Relaxed crystal structures

NaAlC (F-43m), relaxed in r2SCAN:
{"group": "F-43m", "cell": {"a": 5.352}, "sites": [["Al", "4a", 0, 0, 0], ["Na", "4b", 0.5, 0.5, 0.5], ["C", "4c", 0.25, 0.25, 0.25]]}
